Relaxed structures from a DFT study of these cases:
- the reaction O-H* + HfCl4 → O-HfCl3* + HCl at a full inhibitor layer of (dimethylamino)trimethylsilane (bound by SiMe3(NMe2) + H* → SiC3H9* + C2H7N; 2.8 per nm²), less one molecule per cell, on amorphous SiO2 with 4.1 OH per nm²
- HfCl4 adsorbed on a full inhibitor layer of (dimethylamino)trimethylsilane (bound by SiMe3(NMe2) + H* → SiC3H9* + C2H7N; 2.8 per nm²), less one molecule per cell, on amorphous SiO2 with 4.1 OH per nm²
- the reaction O-[C3H9Si]* + HfCl4 → O-HfCl3* + [C3H9Si]Cl at a full inhibitor layer of (dimethylamino)trimethylsilane (bound by SiMe3(NMe2) + H* → SiC3H9* + C2H7N; 2.8 per nm²), less one molecule per cell, on amorphous SiO2 with 4.1 OH per nm²
- the reaction O-H* + HfCl4 → O-HfCl3* + HCl at a full inhibitor layer of (dimethylamino)trimethylsilane (bound by SiMe3(NMe2) + H* → SiC3H9* + C2H7N; 2.8 per nm²) on amorphous SiO2 with 4.1 OH per nm²
- HfCl4 adsorbed on a full inhibitor layer of (dimethylamino)trimethylsilane (bound by SiMe3(NMe2) + H* → SiC3H9* + C2H7N; 2.8 per nm²) on amorphous SiO2 with 4.1 OH per nm²
- the reaction O-[C3H9Si]* + HfCl4 → O-HfCl3* + [C3H9Si]Cl at a full inhibitor layer of (dimethylamino)trimethylsilane (bound by SiMe3(NMe2) + H* → SiC3H9* + C2H7N; 2.8 per nm²) on amorphous SiO2 with 4.1 OH per nm²

They can include metastable forms and reference structures, such as a clean host or a free molecule. Learned potentials proposed many of the starting structures, and made any amorphous part.

A slab (C12Cl3H43HfO60Si33), relaxed in r2SCAN+rVV10 with the first 34 atoms held:
152
Lattice="12.0481 0 0 -0.1842 12.0409 0 0 0 27.5" pbc="T T F"
H 6.495 8.504 6
H 1.397 2.37 6.221
H 5.891 4.253 6.189
H 11.44 11.547 6.235
O 0.269 11.591 6.618
O 0.771 2.226 6.933
O 8.161 3.645 7.092
H 10.633 4.226 7.212
Si 6.606 3.958 7.436
Si 6.571 8.685 7.449
Si 0.771 0.764 7.654
O 7.192 10.182 7.743
H 2.94 4.14 7.884
Si 9.444 3.98 8.027
O 5.941 2.668 8.148
O 7.549 7.546 8.092
O 5.076 8.57 8.086
O 2.237 0.405 8.21
O 6.488 5.182 8.481
O 9.145 0.083 8.704
O 11.695 0.874 8.784
O 9.067 5.368 8.81
O 3.884 10.753 8.875
O 9.703 2.679 8.951
Si 7.654 6.183 8.968
Si 7.948 10.878 9
Si 3.326 0.06 9.347
Si 10.2 1.178 9.301
Si 4.285 9.267 9.312
O 8.806 9.659 9.647
O 2.968 8.441 9.835
O 6.863 11.426 10.101
O 5.329 9.28 10.562
O 2.308 11.819 10.685
Si 3.037 4.301 9.322
O 3.083 5.896 9.445
O 4.474 1.155 9.66
Si 5.363 2.503 9.653
O 4.39 3.732 10.001
O 1.809 3.609 10.12
O 7.342 6.414 10.547
Si 2.869 7.016 10.558
O 6.567 2.597 10.736
O 10.356 1.113 10.907
O 1.41 6.747 11.218
Si 9.197 9.476 11.213
O 10.647 10.093 11.482
O 11.785 3.277 11.57
O 4.126 7.047 11.596
O 9.07 3.192 11.691
Si 1.354 3.327 11.651
O 9.044 7.952 11.693
Si 7.11 11.466 11.72
Si 7.652 2.434 11.915
Si 10.482 2.39 11.912
Si 4.979 8.406 11.926
Si 7.706 7.072 11.981
Si 1.961 0.314 12.107
O 7.947 0.852 12.072
O 8.152 10.317 12.103
O 2.026 1.944 12.193
O 0.243 11.948 12.316
O 6.423 7.963 12.504
O 1.831 4.581 12.598
Si 1.216 6.098 12.697
Si 11.339 10.739 12.791
O 5.899 11.245 12.778
O 4.015 9.265 12.902
O 8.032 6.045 13.184
O 2.65 11.595 13.23
O 11.784 5.949 13.326
O 0.211 9.518 13.32
O 10.659 1.936 13.439
O 7.128 2.864 13.383
H 5.793 4.896 13.548
O 1.888 7.258 13.634
H 4.047 4.852 13.798
O 10.261 11.389 13.836
Si 3.295 10.289 13.937
C 5.008 5.026 14.288
Si 1.052 8.526 14.277
Si 5.869 11.338 14.421
Si 10.24 0.828 14.539
H 3.917 2.027 14.619
H 5.038 6.063 14.63
H 7.671 8.709 14.622
Si 8.406 6.485 14.731
O 6.183 0.851 14.801
Si 7.291 2.004 14.755
O 8.38 8.094 14.843
Si 11.495 6.288 14.912
O 2.229 9.481 14.859
O 4.41 10.871 14.926
O 8.715 1.273 14.976
O 9.931 6.11 15.095
O -0.057 7.828 15.221
O 6.927 10.422 15.22
C 3.897 2.523 15.59
H 2.914 2.996 15.689
Si 5.173 3.852 15.714
O 11.18 0.893 15.821
O 7.525 5.67 15.801
O 6.756 3.109 15.869
O 0.305 5.373 15.922
H 10.836 9.998 16.264
H 3.997 1.764 16.366
H 2.842 6.901 16.36
H 6.097 7.649 16.393
H 2.071 0.326 16.497
H 4.645 8.675 16.484
H 0.52 10.061 16.604
C 5.631 8.487 16.915
Si 6.694 10.011 16.866
Cl 9.917 3.636 17.017
C 11.584 10.362 16.968
Si 11.774 0.169 17.195
H 4.01 5.294 17.152
H 1.837 8.078 17.198
H 8.901 8.934 17.164
C 4.936 4.744 17.341
C 2.237 7.064 17.256
C 1.503 0.67 17.366
Hf 7.787 4.457 17.361
Si 0.846 5.827 17.445
H 4.837 11.609 17.361
H 1.635 1.746 17.456
C 8.345 9.735 17.647
H 8.943 10.646 17.62
H 6.597 0.315 17.671
H 5.61 5.553 17.655
C 5.846 11.424 17.732
H 2.223 3.777 17.776
H 11 7.385 17.846
H 11.419 9.842 17.915
H 5.487 8.179 17.955
H 2.906 7.035 18.12
H 4.761 4.078 18.183
H 1.942 0.202 18.252
C 1.422 4.289 18.31
H 0.593 3.59 18.432
C 11.534 6.626 18.424
H 9.685 0.699 18.45
C 10.757 0.711 18.657
H 8.201 9.465 18.697
H 10.802 5.904 18.785
H 5.767 11.178 18.795
Cl 7.981 6.211 18.917
H 11.007 1.726 18.967
Cl 7.07 2.808 18.951
H 1.798 4.539 19.306
H -0.085 7.128 19.296
H 10.941 0.046 19.506

A slab (C12H44O60Si33), relaxed in r2SCAN+rVV10 with the first 34 atoms held:
149
Lattice="12.0481 0 0 -0.1842 12.0409 0 0 0 27.5" pbc="T T F"
H 6.495 8.504 6
H 1.397 2.37 6.221
H 5.891 4.253 6.189
H 11.44 11.547 6.235
O 0.269 11.591 6.618
O 0.771 2.226 6.933
O 8.161 3.645 7.092
H 10.633 4.226 7.212
Si 6.606 3.958 7.436
Si 6.571 8.685 7.449
Si 0.771 0.764 7.654
O 7.192 10.182 7.743
H 2.94 4.14 7.884
Si 9.444 3.98 8.027
O 5.941 2.668 8.148
O 7.549 7.546 8.092
O 5.076 8.57 8.086
O 2.237 0.405 8.21
O 6.488 5.182 8.481
O 9.145 0.083 8.704
O 11.695 0.874 8.784
O 9.067 5.368 8.81
O 3.884 10.753 8.875
O 9.703 2.679 8.951
Si 7.654 6.183 8.968
Si 7.948 10.878 9
Si 3.326 0.06 9.347
Si 10.2 1.178 9.301
Si 4.285 9.267 9.312
O 8.806 9.659 9.647
O 2.968 8.441 9.835
O 6.863 11.426 10.101
O 5.329 9.28 10.562
O 2.308 11.819 10.685
Si 3.021 4.299 9.327
O 3.064 5.896 9.456
O 4.475 1.156 9.659
Si 5.366 2.508 9.665
O 4.375 3.73 9.995
O 1.79 3.627 10.142
O 7.279 6.471 10.507
Si 2.872 7.02 10.565
O 6.533 2.622 10.792
O 10.337 1.097 10.904
O 1.419 6.78 11.244
Si 9.186 9.459 11.215
O 10.671 9.989 11.476
O 11.722 3.285 11.55
O 4.128 7.051 11.603
Si 1.289 3.329 11.655
O 8.996 7.944 11.73
Si 7.107 11.473 11.722
O 9.036 3.164 11.764
Si 10.45 2.362 11.926
Si 4.975 8.415 11.93
Si 7.598 2.44 12.003
Si 7.655 7.06 11.953
Si 1.956 0.308 12.105
O 7.922 0.86 12.072
O 8.176 10.345 12.098
O 1.953 1.939 12.196
O 0.261 11.858 12.277
O 6.403 7.946 12.537
O 1.708 4.58 12.637
Si 1.18 6.124 12.706
Si 11.399 10.63 12.763
O 5.897 11.247 12.781
O 4 9.277 12.895
O 7.954 5.871 12.988
O 2.651 11.612 13.244
O 11.706 6.14 13.263
O 0.282 9.41 13.283
O 10.75 1.828 13.414
O 7.088 2.82 13.493
O 1.929 7.188 13.7
Si 3.311 10.31 13.942
O 10.358 11.255 13.851
Si 1.129 8.492 14.307
Si 5.892 11.332 14.429
Si 10.287 0.712 14.484
Si 8.55 5.649 14.476
O 9.249 4.19 14.588
O 8.75 1.061 14.844
Si 11.264 6.519 14.8
O 9.682 6.795 14.766
O 6.206 0.819 14.877
Si 7.38 1.936 14.852
H 5.318 4.698 14.858
O 2.263 9.485 14.884
O 4.427 10.869 14.94
H 4.266 3.292 15.003
H 5.423 7.734 15.075
H 1.882 3.576 15.169
H 10.023 4.146 15.165
O 6.933 10.343 15.162
O 0.035 7.837 15.311
H 6.762 6.514 15.515
C 4.739 4.103 15.564
O 7.387 5.787 15.583
O 11.178 0.84 15.819
O 11.579 5.297 15.798
H 0.691 2.526 15.938
H 3.943 4.729 15.969
C 1.443 3.294 16.129
C 5.349 8.099 16.106
O 7.208 2.805 16.186
H 4.341 8.506 16.206
H 2.451 6.424 16.3
H 8.807 8.273 16.309
H 10.8 9.876 16.328
Si 6.612 9.425 16.526
H 2.235 2.854 16.737
H 0.431 10.272 16.701
H 5.411 7.25 16.794
Si 5.819 3.386 16.906
Si 0.673 4.787 16.906
H 4.547 1.249 16.992
C 8.217 8.709 17.114
C 11.449 10.356 17.059
C 1.92 6.138 17.211
Si 11.223 0.107 17.312
H 8.586 11.987 17.446
H 1.449 7.033 17.623
H 8.817 9.484 17.595
H 4.903 10.872 17.608
C 4.91 1.974 17.724
H 1.504 0.716 17.854
H 6.945 5.379 17.888
H 2.67 5.792 17.93
H 8.03 7.927 17.855
C 5.885 10.48 17.878
H 11.382 9.785 17.989
C 9.549 0.363 18.089
H 6.53 11.322 18.135
H 9.328 1.427 18.206
C 0.533 0.858 18.334
H 4.05 2.35 18.287
H 10.972 3.728 18.319
C 6.317 4.569 18.255
H 5.554 1.447 18.431
H 0.399 1.921 18.524
C 11.762 4.467 18.469
H 5.43 4.997 18.73
H 11.287 5.395 18.798
H 5.766 9.872 18.781
H 6.87 4.032 19.03
H 9.287 11.929 19.07
H 0.567 0.348 19.301
H 0.355 4.118 19.282

A slab (C12Cl4H44HfO60Si33), relaxed in r2SCAN+rVV10 with the first 34 atoms held:
154
Lattice="12.0481 0 0 -0.1842 12.0409 0 0 0 27.5" pbc="T T F"
H 6.495 8.504 6
H 1.397 2.37 6.221
H 5.891 4.253 6.189
H 11.44 11.547 6.235
O 0.269 11.591 6.618
O 0.771 2.226 6.933
O 8.161 3.645 7.092
H 10.633 4.226 7.212
Si 6.606 3.958 7.436
Si 6.571 8.685 7.449
Si 0.771 0.764 7.654
O 7.192 10.182 7.743
H 2.94 4.14 7.884
Si 9.444 3.98 8.027
O 5.941 2.668 8.148
O 7.549 7.546 8.092
O 5.076 8.57 8.086
O 2.237 0.405 8.21
O 6.488 5.182 8.481
O 9.145 0.083 8.704
O 11.695 0.874 8.784
O 9.067 5.368 8.81
O 3.884 10.753 8.875
O 9.703 2.679 8.951
Si 7.654 6.183 8.968
Si 7.948 10.878 9
Si 3.326 0.06 9.347
Si 10.2 1.178 9.301
Si 4.285 9.267 9.312
O 8.806 9.659 9.647
O 2.968 8.441 9.835
O 6.863 11.426 10.101
O 5.329 9.28 10.562
O 2.308 11.819 10.685
Si 3.009 4.313 9.329
O 2.992 5.903 9.514
O 4.467 1.166 9.661
Si 5.357 2.518 9.661
O 4.372 3.748 9.987
O 1.781 3.616 10.123
O 7.329 6.434 10.537
Si 2.819 7.045 10.612
O 6.535 2.631 10.777
O 10.351 1.104 10.9
Si 9.178 9.469 11.221
O 1.374 6.839 11.334
O 11.723 3.318 11.537
O 10.655 10.025 11.467
Si 1.285 3.361 11.642
O 4.093 7.07 11.633
O 9.061 3.189 11.708
Si 7.112 11.49 11.711
O 9.003 7.955 11.756
Si 10.465 2.377 11.909
Si 4.963 8.424 11.933
O 7.958 0.87 12.034
Si 7.635 2.448 11.952
Si 7.667 7.06 11.986
Si 1.958 0.348 12.089
O 8.158 10.345 12.103
O 1.959 1.977 12.184
O 0.254 11.927 12.238
O 6.395 7.939 12.522
O 1.702 4.618 12.617
Si 11.427 10.673 12.725
O 5.875 11.309 12.737
Si 1.157 6.149 12.8
O 4 9.322 12.877
O 7.964 5.935 13.113
O 0.397 9.481 13.139
O 2.663 11.685 13.241
O 10.762 1.841 13.39
O 7.176 2.842 13.446
O 11.739 6.067 13.504
H 4.279 2.284 13.586
H 3.644 3.934 13.654
O 1.906 7.234 13.775
Si 3.324 10.369 13.92
O 10.42 11.267 13.862
C 4.264 3.204 14.174
H 5.274 3.596 14.218
Si 1.129 8.597 14.275
Si 5.908 11.374 14.385
Si 10.327 0.732 14.482
Si 8.627 5.604 14.547
O 9.365 4.167 14.561
O 6.228 0.86 14.83
O 8.777 1.06 14.819
Si 7.419 1.948 14.801
O 9.695 6.753 14.948
H 5.848 7.592 14.928
O 2.266 9.575 14.868
O 4.453 10.91 14.911
H 1.323 2.562 15.007
Si 11.308 6.626 15
O 6.991 10.406 15.058
O -0.08 8.105 15.228
H 9.816 3.949 15.391
H 1.518 4.269 15.379
C 1.724 3.266 15.747
O 7.452 5.574 15.732
O 11.211 0.916 15.805
H 4.591 8.468 15.766
Si 3.538 2.94 15.851
H 6.976 6.407 15.885
C 5.596 8.056 15.886
H 9.145 8.942 16.032
O 7.207 2.874 16.081
O 11.831 5.734 16.232
H 3.426 0.56 16.413
Si 6.762 9.429 16.401
H 2.543 6.856 16.487
H 11.367 9.971 16.612
H 1.164 3.116 16.666
H 5.499 7.299 16.669
H 0.859 10.801 16.846
H 4.974 1.228 16.935
C 3.909 1.434 16.856
C 8.463 8.86 16.88
Cl 4.456 4.538 17.006
H 8.482 7.832 17.241
H 1.805 8.305 17.187
H 8.649 11.72 17.186
Si 11.228 0.277 17.349
C -0.15 10.676 17.251
C 2.001 7.245 17.354
Hf 7.156 4.117 17.573
H 4.918 10.626 17.553
Si 0.439 6.278 17.7
H 8.848 9.484 17.688
C 5.952 10.369 17.787
C 9.466 0.163 17.931
H 3.514 1.576 17.865
Cl 9.507 4.078 17.855
H 10.859 8.136 17.926
H 6.485 11.289 18.04
H 9.06 1.161 18.11
H 1.2 1.434 18.212
H 2.679 7.165 18.209
H -0.052 10.223 18.241
C 0.142 1.389 18.473
H 11.785 2.399 18.467
H 1.646 4.204 18.46
C 11.209 7.319 18.555
Cl 6.763 6.193 18.732
H 5.946 9.739 18.682
C 0.879 4.879 18.837
H 10.344 6.72 18.847
H 9.2 11.642 18.865
H 0.012 4.3 19.149
Cl 6.536 2.612 19.251
H 0.071 1.013 19.497
H 11.635 7.757 19.462
H 1.289 5.351 19.736

A slab (C9Cl3H35HfO60Si32), relaxed in r2SCAN+rVV10 with the first 34 atoms held:
140
Lattice="12.0481 0 0 -0.1842 12.0409 0 0 0 27.5" pbc="T T F"
H 6.495 8.504 6
H 1.397 2.37 6.221
H 5.891 4.253 6.189
H 11.44 11.547 6.235
O 0.269 11.591 6.618
O 0.771 2.226 6.933
O 8.161 3.645 7.092
H 10.633 4.226 7.212
Si 6.606 3.958 7.436
Si 6.571 8.685 7.449
Si 0.771 0.764 7.654
O 7.192 10.182 7.743
H 2.94 4.14 7.884
Si 9.444 3.98 8.027
O 5.941 2.668 8.148
O 7.549 7.546 8.092
O 5.076 8.57 8.086
O 2.237 0.405 8.21
O 6.488 5.182 8.481
O 9.145 0.083 8.704
O 11.695 0.874 8.784
O 9.067 5.368 8.81
O 3.884 10.753 8.875
O 9.703 2.679 8.951
Si 7.654 6.183 8.968
Si 7.948 10.878 9
Si 3.326 0.06 9.347
Si 10.2 1.178 9.301
Si 4.285 9.267 9.312
O 8.806 9.659 9.647
O 2.968 8.441 9.835
O 6.863 11.426 10.101
O 5.329 9.28 10.562
O 2.308 11.819 10.685
Si 3.023 4.301 9.321
O 3.108 5.897 9.433
O 4.48 1.15 9.659
Si 5.363 2.506 9.661
O 4.364 3.717 10
O 1.776 3.65 10.127
O 7.326 6.427 10.537
Si 2.873 7.013 10.542
O 6.538 2.634 10.776
O 10.332 1.098 10.907
O 1.395 6.757 11.157
Si 9.178 9.463 11.218
O 11.709 3.284 11.541
O 10.659 10.005 11.47
Si 1.275 3.342 11.638
O 4.111 7.051 11.603
Si 7.099 11.481 11.723
O 9.037 3.169 11.776
O 9 7.95 11.753
Si 10.448 2.356 11.936
Si 4.962 8.413 11.923
Si 7.594 2.445 11.989
Si 7.665 7.059 11.98
Si 1.947 0.322 12.096
O 7.923 0.87 12.051
O 8.158 10.342 12.099
O 1.946 1.954 12.176
O 0.25 11.877 12.263
O 6.396 7.94 12.513
O 1.674 4.604 12.61
Si 1.143 6.15 12.636
Si 11.383 10.655 12.756
O 5.892 11.291 12.789
O 4.002 9.301 12.873
O 7.949 5.94 13.118
O 11.667 6.198 13.193
O 2.636 11.628 13.239
O 0.248 9.438 13.299
O 10.761 1.834 13.429
O 7.056 2.836 13.469
O 1.904 7.24 13.586
O 10.341 11.273 13.839
Si 3.306 10.327 13.924
Si 1.126 8.508 14.276
Si 5.875 11.363 14.44
Si 10.258 0.717 14.491
O 9.328 4.102 14.541
Si 8.645 5.566 14.522
O 8.698 1.046 14.754
Si 7.346 1.935 14.815
Si 11.373 6.458 14.794
H 5.882 7.546 14.756
O 6.157 0.852 14.906
H 2.877 4.705 14.855
O 9.773 6.658 14.919
O 2.269 9.483 14.858
O 4.413 10.881 14.928
H 10.164 4.02 15.022
O 6.93 10.384 15.161
O 0.089 7.804 15.305
H 4.495 8.329 15.466
O 11.914 5.195 15.624
H 3.029 6.281 15.644
O 7.488 5.545 15.718
H 6.818 6.248 15.717
C 5.494 7.956 15.693
C 2.8 5.229 15.809
O 11.054 0.821 15.885
O 7.259 2.838 16.138
H 10.814 9.811 16.107
H 1.265 2.504 16.249
H 8.843 8.294 16.248
H 5.339 7.162 16.426
Si 6.573 9.31 16.403
H 3.575 4.828 16.469
Si 1.174 4.929 16.661
H 0.364 10.315 16.672
C 11.351 10.271 16.935
C 8.165 8.606 17.041
H 8.29 11.597 16.979
C 1.054 3.147 17.107
Si 10.719 11.975 17.303
H 0.05 2.909 17.455
H 4.654 10.459 17.478
Hf 7.415 4.089 17.572
H 7.958 7.735 17.669
H 8.69 9.332 17.661
H 0.933 7.102 17.813
H 11.258 9.606 17.797
C 5.654 10.151 17.784
C 8.922 12.007 17.767
H 8.786 0.994 17.945
H 1.759 2.897 17.903
Cl 9.616 4.767 17.977
C 1.017 6.059 18.128
H 6.184 11.03 18.155
Cl 5.668 5.526 18.254
H 0.908 0.702 18.496
H 5.551 9.452 18.619
C 11.893 0.617 18.718
H 0.15 5.821 18.744
H 8.735 11.454 18.691
H 1.909 5.973 18.754
H 11.534 1.578 19.085
Cl 7.149 2.621 19.37
H 11.6 11.937 19.535

A slab (C9Cl4H36HfO60Si32), relaxed in r2SCAN+rVV10 with the first 34 atoms held:
142
Lattice="12.0481 0 0 -0.1842 12.0409 0 0 0 27.5" pbc="T T F"
H 6.495 8.504 6
H 1.397 2.37 6.221
H 5.891 4.253 6.189
H 11.44 11.547 6.235
O 0.269 11.591 6.618
O 0.771 2.226 6.933
O 8.161 3.645 7.092
H 10.633 4.226 7.212
Si 6.606 3.958 7.436
Si 6.571 8.685 7.449
Si 0.771 0.764 7.654
O 7.192 10.182 7.743
H 2.94 4.14 7.884
Si 9.444 3.98 8.027
O 5.941 2.668 8.148
O 7.549 7.546 8.092
O 5.076 8.57 8.086
O 2.237 0.405 8.21
O 6.488 5.182 8.481
O 9.145 0.083 8.704
O 11.695 0.874 8.784
O 9.067 5.368 8.81
O 3.884 10.753 8.875
O 9.703 2.679 8.951
Si 7.654 6.183 8.968
Si 7.948 10.878 9
Si 3.326 0.06 9.347
Si 10.2 1.178 9.301
Si 4.285 9.267 9.312
O 8.806 9.659 9.647
O 2.968 8.441 9.835
O 6.863 11.426 10.101
O 5.329 9.28 10.562
O 2.308 11.819 10.685
Si 3.02 4.303 9.33
O 3.037 5.899 9.466
O 4.469 1.163 9.66
Si 5.361 2.513 9.659
O 4.382 3.743 9.99
O 1.807 3.619 10.159
O 7.279 6.456 10.511
Si 2.86 7.025 10.577
O 6.539 2.624 10.771
O 10.351 1.097 10.905
Si 9.214 9.469 11.207
O 1.413 6.786 11.277
O 11.737 3.294 11.547
O 10.703 9.988 11.487
O 4.129 7.049 11.601
O 9.047 3.188 11.712
Si 1.304 3.331 11.674
O 9.007 7.95 11.7
Si 7.121 11.471 11.721
Si 10.455 2.38 11.902
Si 7.663 7.076 11.938
Si 4.97 8.417 11.929
Si 7.616 2.455 11.966
Si 1.998 0.297 12.133
O 7.919 0.871 12.073
O 8.207 10.357 12.085
O 1.954 1.931 12.211
O 0.323 11.808 12.373
O 6.41 7.964 12.531
O 1.703 4.592 12.655
Si 1.187 6.137 12.75
Si 11.369 10.634 12.813
O 5.926 11.211 12.784
O 3.991 9.266 12.893
O 7.976 5.934 13.029
O 11.713 6.12 13.349
O 2.76 11.643 13.253
O 10.692 1.889 13.408
O 0.142 9.381 13.442
O 7.137 2.873 13.451
O 1.897 7.25 13.709
O 10.265 11.314 13.792
Si 3.369 10.315 13.965
H 4.522 3.287 14.386
Si 1.138 8.529 14.387
Si 5.955 11.326 14.435
Si 10.251 0.751 14.475
H 5.258 4.889 14.518
Si 8.318 6.14 14.607
O 9.661 7.074 14.672
O 6.146 0.854 14.796
Si 7.317 1.957 14.799
Si 11.18 6.622 14.796
O 8.731 1.165 14.887
H 6.568 7.5 14.868
O 2.264 9.551 14.889
H 0.635 3.308 15.043
O 4.534 10.766 14.963
C 4.693 4.129 15.063
O 7.134 10.515 15.146
H 3.719 4.551 15.316
O 7.068 6.832 15.349
H 1.896 2.128 15.413
O 8.791 4.797 15.365
O 0.075 7.816 15.447
H 8.131 4.166 15.734
O 11.198 0.774 15.754
C 1.134 2.776 15.857
O 11.437 5.507 15.996
O 7.073 2.933 16.067
H 9.611 9.127 16.112
H 10.631 4.995 16.208
H 1.648 3.522 16.467
H 10.004 10.8 16.53
Si 5.571 3.561 16.603
Cl 2.401 6.277 16.745
H 4.359 1.391 16.794
Si 11.981 1.755 16.844
C 9.383 9.944 16.796
Si 7.58 10.352 16.772
H 9.958 3.201 16.987
H 6.799 8.04 17.285
H 5.46 9.198 17.318
H 8.074 0.733 17.357
C 4.579 2.237 17.448
H 6.7 5.626 17.409
H 1.566 0.038 17.543
H 6.407 0.207 17.638
C 6.516 9.052 17.566
C 10.654 2.749 17.699
C 7.269 11.943 17.692
H 3.625 2.677 17.758
C 6.014 4.884 17.817
Hf 0.286 6.772 17.759
H 9.676 9.625 17.798
C 0.814 0.654 18.044
H 5.112 5.413 18.138
Cl 9.968 6.84 18.148
H 5.073 1.867 18.348
H 10.055 2.09 18.333
H 11.057 3.533 18.343
Cl 0.776 8.926 18.465
H -0.065 12.021 18.549
H 6.476 4.441 18.703
H 6.61 9.134 18.652
H 7.497 11.766 18.748
H 1.324 1.243 18.811
Cl 0.726 5.395 19.577

A slab (C9Cl4H36HfO60Si32), relaxed in r2SCAN+rVV10 with the first 34 atoms held:
142
Lattice="12.0481 0 0 -0.1842 12.0409 0 0 0 27.5" pbc="T T F"
H 6.495 8.504 6
H 1.397 2.37 6.221
H 5.891 4.253 6.189
H 11.44 11.547 6.235
O 0.269 11.591 6.618
O 0.771 2.226 6.933
O 8.161 3.645 7.092
H 10.633 4.226 7.212
Si 6.606 3.958 7.436
Si 6.571 8.685 7.449
Si 0.771 0.764 7.654
O 7.192 10.182 7.743
H 2.94 4.14 7.884
Si 9.444 3.98 8.027
O 5.941 2.668 8.148
O 7.549 7.546 8.092
O 5.076 8.57 8.086
O 2.237 0.405 8.21
O 6.488 5.182 8.481
O 9.145 0.083 8.704
O 11.695 0.874 8.784
O 9.067 5.368 8.81
O 3.884 10.753 8.875
O 9.703 2.679 8.951
Si 7.654 6.183 8.968
Si 7.948 10.878 9
Si 3.326 0.06 9.347
Si 10.2 1.178 9.301
Si 4.285 9.267 9.312
O 8.806 9.659 9.647
O 2.968 8.441 9.835
O 6.863 11.426 10.101
O 5.329 9.28 10.562
O 2.308 11.819 10.685
Si 3.01 4.309 9.331
O 3.009 5.902 9.487
O 4.47 1.165 9.663
Si 5.357 2.519 9.659
O 4.375 3.748 9.986
O 1.793 3.617 10.146
O 7.282 6.455 10.513
Si 2.841 7.032 10.599
O 6.544 2.643 10.765
O 10.356 1.102 10.905
Si 9.216 9.481 11.209
O 1.408 6.789 11.333
O 10.702 10.006 11.489
O 11.751 3.29 11.575
O 4.126 7.056 11.606
O 9.063 3.19 11.731
Si 1.319 3.332 11.671
O 9.008 7.961 11.696
Si 7.125 11.484 11.719
Si 10.468 2.373 11.918
Si 7.665 7.087 11.934
Si 4.971 8.42 11.927
Si 7.621 2.468 11.96
Si 2.001 0.305 12.125
O 7.924 0.885 12.055
O 8.211 10.371 12.09
O 1.986 1.936 12.186
O 0.316 11.844 12.366
O 6.413 7.976 12.528
O 1.752 4.578 12.653
Si 1.222 6.116 12.812
Si 11.398 10.638 12.807
O 5.933 11.24 12.79
O 4.006 9.283 12.891
O 7.975 5.959 13.04
O 2.755 11.649 13.249
O 10.708 1.863 13.42
O 7.128 2.884 13.442
O 0.234 9.397 13.367
O 11.792 6.035 13.505
O 1.965 7.234 13.742
O 10.314 11.294 13.833
Si 3.377 10.328 13.961
Si 1.172 8.529 14.366
Si 5.954 11.356 14.438
Si 10.243 0.739 14.492
H 4.423 3.44 14.471
H 5.386 4.917 14.532
Si 8.345 6.221 14.602
O 9.707 7.116 14.643
O 6.133 0.883 14.814
O 8.707 1.147 14.842
H 1.967 1.568 14.783
Si 7.316 1.975 14.791
H 6.645 7.635 14.836
H 0.918 2.988 14.921
Si 11.224 6.665 14.904
O 2.291 9.555 14.891
O 4.533 10.796 14.961
C 4.744 4.258 15.121
O 7.127 10.535 15.156
O 7.126 6.974 15.345
H 3.856 4.824 15.406
O 8.773 4.88 15.399
O 0.123 7.872 15.419
C 1.48 2.242 15.489
H 8.126 4.22 15.746
O 11.087 0.809 15.839
H 2.266 2.775 16.026
O 7.104 2.966 16.055
H 10.29 5.153 16.168
O 11.183 5.594 16.176
H 9.906 10.073 16.381
Si 5.628 3.618 16.63
H 9.132 8.495 16.565
Si 0.373 1.334 16.671
H 1.386 11.207 16.668
H 4.405 1.452 16.827
Si 7.475 10.315 16.797
C 9.14 9.52 16.93
H 6.046 8.294 17.1
Cl 1.951 5.463 17.173
H 8.537 0.543 17.369
H 6.701 5.724 17.414
C 1.017 11.9 17.428
H 6.776 0.488 17.532
C 4.658 2.283 17.488
H 11.227 3.299 17.471
H 5.154 9.778 17.469
C 6.124 9.283 17.553
C 7.512 11.959 17.674
C 6.086 4.934 17.846
H 3.727 2.72 17.862
H 2.057 0.166 18.036
C 11.809 2.517 17.971
H 9.439 9.495 17.98
H 0.331 11.347 18.074
H 5.172 5.398 18.227
Hf -0.085 5.879 18.339
H 5.199 1.893 18.352
H 0.605 2.963 18.502
H 6.331 9.137 18.617
H 11.151 2.062 18.714
H 6.623 4.508 18.695
Cl 9.668 5.363 18.697
Cl -0.027 8.157 18.662
H 7.611 11.771 18.747
Cl 0.664 5.098 20.396
